Relaxed point defects in KSr15MgAl7Nb8O48 (R3m)

Each is one defect in a periodic cell, named by the atoms that it adds and removes. Nearby atoms may have rearranged, and its site needn't be the most stable one. Unless it was free, the lattice is the bulk crystal's, which may come from another functional.

One O vacancy (Al7KMgNb8O47Sr15), relaxed in r2SCAN:
79
Lattice="-11.0503 0 0 5.5251 9.5698 0 -22.1005 -12.7597 -9.0247" pbc="T T T"
Al -19.353 -7.966 -9.021
O -25.026 -6.28 -7.996
O -23.65 -3.896 -7.996
Sr -19.304 -11.061 -7.894
O -29.027 -8.761 -7.919
O -26.223 -8.751 -7.911
O -23.537 -8.781 -7.911
O -20.675 -8.784 -7.92
Sr -16.649 -6.461 -7.894
K -22.075 -6.394 -7.918
O -19.306 -6.413 -7.92
O -20.74 -3.936 -7.911
O -22.109 -1.625 -7.911
Sr -19.322 -1.604 -7.891
O -17.854 -4.063 -7.78
O -16.459 -1.646 -7.78
Nb -22.086 -9.538 -6.764
Nb -19.358 -4.814 -6.764
Nb -22.096 -0.003 -6.766
Nb -24.727 -4.864 -6.682
O -15.292 -5.501 -5.757
O -13.932 -3.146 -5.757
Sr -19.36 -7.962 -5.633
O -16.566 -7.947 -5.622
O -20.749 -5.581 -5.579
O -17.992 -5.638 -5.567
O -12.414 -5.593 -5.594
Sr -22.015 -3.151 -5.612
O -19.351 -3.157 -5.616
Sr -16.65 -3.147 -5.555
O -17.992 -0.802 -5.616
O -12.451 -0.82 -5.622
O -9.647 -0.81 -5.622
O -15.164 -0.739 -5.567
Sr -19.328 1.501 -5.612
O -16.591 1.62 -5.579
Al -16.602 -6.372 -4.512
Al -19.33 -1.6 -4.516
Al -13.833 -1.575 -4.512
Al -16.531 3.164 -4.481
Sr -19.331 -4.796 -3.396
O -16.565 -4.809 -3.412
O -11.075 -4.82 -3.429
O -15.168 -2.389 -3.412
O -12.464 -2.397 -3.43
O -9.652 -2.379 -3.42
O -6.931 -2.378 -3.405
Sr -16.563 -0.001 -3.396
O -13.802 -0.032 -3.394
Sr -11.059 0.005 -3.382
O -8.291 -0.022 -3.42
O -12.398 2.399 -3.394
O -9.681 2.423 -3.43
O -6.888 2.432 -3.429
O -4.174 2.41 -3.399
Sr -8.303 4.794 -3.303
Nb -8.264 1.598 -2.253
Nb -2.769 1.599 -2.258
Nb -5.516 6.358 -2.253
Nb 0.006 6.376 -2.223
Sr -8.233 -1.626 -1.226
O -6.813 0.831 -1.165
O -4.127 5.485 -1.165
O -5.528 -1.542 -1.144
O -9.541 0.742 -1.052
O -4.161 0.787 -1.104
O -1.409 0.814 -1.145
O -8.287 3.231 -1.12
Sr -5.513 3.183 -1.141
O -2.762 3.21 -1.104
Sr -0.01 3.208 -1.121
O -9.627 5.558 -1.146
O -6.941 5.561 -1.12
O -1.429 5.559 -1.144
O -5.413 7.891 -1.052
Sr 2.742 7.975 -1.121
Al -5.522 0.012 -0.023
Mg -0.067 0.039 -0.046
Al -2.772 4.776 -0.023
